Relaxed structures from a DFT study of these cases:
- an inhibitor layer of 1,2,4-triazole (bound by triazole → C2H3N3*) on bare Mo(110)
- a full inhibitor layer of 1,2,4-triazole (bound by triazole → C2H3N3*) on bare Mo(110)

They can include metastable forms and reference structures, such as a clean host or a free molecule. Learned potentials proposed many of the starting structures, and made any amorphous part.

A slab (C6H9Mo88N9), relaxed in r2SCAN+rVV10 with the first 44 atoms held:
112
Lattice="12.9631 0 0 -6.1003 11.8623 0 0 0 25" pbc="T T F"
Mo 6.482 0 6
Mo 9.15 0.539 6
Mo 11.819 1.078 6
Mo 1.525 1.618 6
Mo 4.194 2.157 6
Mo 6.863 2.696 6
Mo 9.532 3.235 6
Mo -0.762 3.774 6
Mo 1.906 4.314 6
Mo 4.575 4.853 6
Mo 7.244 5.392 6
Mo -3.05 5.931 6
Mo -0.381 6.47 6
Mo 2.288 7.01 6
Mo 4.957 7.549 6
Mo 7.625 8.088 6
Mo -2.669 8.627 6
Mo 0 9.166 6
Mo 2.669 9.706 6
Mo 5.338 10.245 6
Mo -4.957 10.784 6
Mo -2.288 11.323 6
Mo 0 0 8.223
Mo 2.669 0.539 8.223
Mo 5.338 1.078 8.223
Mo 8.007 1.618 8.223
Mo 10.676 2.157 8.223
Mo 0.381 2.696 8.223
Mo 3.05 3.235 8.223
Mo 5.719 3.774 8.223
Mo 8.388 4.314 8.223
Mo -1.906 4.853 8.223
Mo 0.763 5.392 8.223
Mo 3.431 5.931 8.223
Mo 6.1 6.47 8.223
Mo 8.769 7.01 8.223
Mo -1.525 7.549 8.223
Mo 1.144 8.088 8.223
Mo 3.813 8.627 8.223
Mo 6.482 9.166 8.223
Mo -3.813 9.706 8.223
Mo -1.144 10.245 8.223
Mo 1.525 10.784 8.223
Mo 4.194 11.323 8.223
Mo 6.874 2.678 10.411
Mo 9.524 3.258 10.44
Mo 1.926 4.294 10.448
Mo 7.258 5.367 10.425
Mo -2.692 8.638 10.432
Mo 2.643 9.727 10.446
Mo -4.954 10.758 10.432
Mo -2.288 11.343 10.441
Mo 6.479 0.011 10.462
Mo 9.163 0.562 10.486
Mo 11.807 1.074 10.472
Mo 1.508 1.608 10.455
Mo 4.197 2.167 10.464
Mo -0.742 3.762 10.457
Mo 4.575 4.867 10.476
Mo -3.017 5.964 10.487
Mo -0.38 6.469 10.484
Mo 2.27 7.03 10.462
Mo 4.943 7.543 10.493
Mo 7.621 8.057 10.45
Mo -0.007 9.168 10.462
Mo 5.356 10.216 10.456
Mo 8.368 4.354 12.511
Mo -3.86 9.751 12.514
Mo 12.939 0.022 12.597
Mo 2.675 0.564 12.584
Mo 5.34 1.089 12.588
Mo 7.986 1.635 12.65
Mo 5.698 3.748 12.619
Mo 0.75 5.437 12.6
Mo 3.771 8.665 12.633
Mo -1.15 10.272 12.584
Mo 1.498 10.769 12.6
Mo 10.656 2.304 12.706
Mo 0.414 2.691 12.688
Mo 2.957 3.178 12.654
Mo 3.38 5.927 12.687
Mo 6.208 6.45 12.672
Mo 8.805 7.003 12.675
Mo -1.548 7.749 12.72
Mo 1.17 8.119 12.706
Mo 6.48 9.169 12.678
Mo 4.124 11.229 12.719
Mo -1.937 4.747 12.8
N 4.177 4.302 13.9
N -0.086 6.929 13.947
N 12.139 1.531 13.953
N 9.287 1.821 14.318
N 4.773 6.454 14.293
N 5.142 8.779 14.323
N -2.903 7.302 14.354
C 5.141 5.106 14.497
C 9.372 0.435 14.614
C 11.854 0.371 14.619
C -0.399 5.761 14.604
C 5.625 7.506 14.639
C -2.848 5.925 14.669
N 4.487 11.657 14.782
N -1.666 5.25 14.859
H 9.166 2.438 15.116
H -3.078 7.938 15.126
H 5.061 9.469 15.068
H 8.582 0.014 15.238
H 0.365 5.291 15.229
H 9.302 5.525 15.276
H 6.492 11.833 15.316
H 5.625 4.825 15.436
H 6.24 7.376 15.528
